Relaxed surfaces of Zr6Co2N (C2/m)

Miller indices refer to the conventional cell with roughly a = 11.0 Å, b = 3.3 Å, c = 8.9 Å, beta = 90.5°. A slab's termination, or an adsorbate's site, needn't be the most stable one. Unless it was free, the lattice is the bulk crystal's, which may come from another functional.

A (101) slab (6 Co, 3 N and 18 Zr atoms, net moment 2.4 μB), relaxed in r2SCAN:
27
Lattice="3.2859 0 0 0 14.1021 0 0 0 24.7078" pbc="T T F"
Zr 1.643 1.866 7.815
Zr 0 13.222 7.751
Zr 1.643 5.256 8.401
Co 0 10.634 8.772
Co 0 3.501 8.914
N 1.643 14.024 8.946
Zr 1.643 8.686 9.312
Zr 1.643 12.08 10.176
Zr 0 0.741 10.326
Zr 0 6.203 11.023
Zr 1.643 3.422 11.054
Zr 0 9.786 11.735
Co 1.643 7.904 12.225
N 0 4.27 12.354
Co 1.643 0.635 12.483
Zr 0 12.855 12.972
Zr 0 2.336 13.685
Zr 1.643 5.118 13.654
Zr 0 7.799 14.382
Zr 1.643 10.562 14.532
Zr 1.643 13.955 15.396
Co 0 5.038 15.794
N 1.643 8.617 15.761
Co 0 12.007 15.936
Zr 1.643 3.283 16.306
Zr 1.643 6.673 16.893
Zr 0 9.419 16.957

A (203) slab (8 Co, 4 N and 24 Zr atoms, net moment 3.7 μB), relaxed in r2SCAN:
36
Lattice="3.2859 0 0 -1.643 18.7001 0 0 0 25.99" pbc="T T F"
Zr 1.643 15.477 7.703
Zr 0 0.176 7.786
Zr 0 12.771 8.127
Co 0 17.264 8.545
N 1.643 13.78 9.159
Co 0 10.453 9.582
Zr 1.643 5.079 10.097
Zr 1.643 1.585 10.168
Zr 1.643 8.632 10.424
Zr 0 14.834 10.364
Zr 1.643 12.107 10.73
Zr 1.643 17.587 10.686
Co 0 3.52 10.986
N 0 18.645 11.801
Zr 0 6.538 12.532
Co 1.643 15.156 12.496
Zr 0 10.128 12.648
Zr 0 1.021 12.938
Zr 1.643 3.825 13.052
Zr 0 13.417 13.342
Co 1.643 8.39 13.494
Zr 0 17.007 13.458
N 0 4.901 14.189
Co 1.643 1.326 15.004
Zr 1.643 5.959 15.304
Zr 1.643 11.439 15.26
Zr 0 8.712 15.626
Zr 1.643 14.914 15.566
Zr 0 3.261 15.822
Zr 1.643 18.466 15.893
Co 0 13.093 16.408
N 1.643 9.765 16.831
Co 0 6.281 17.445
Zr 0 10.775 17.863
Zr 1.643 4.67 18.204
Zr 1.643 8.068 18.287
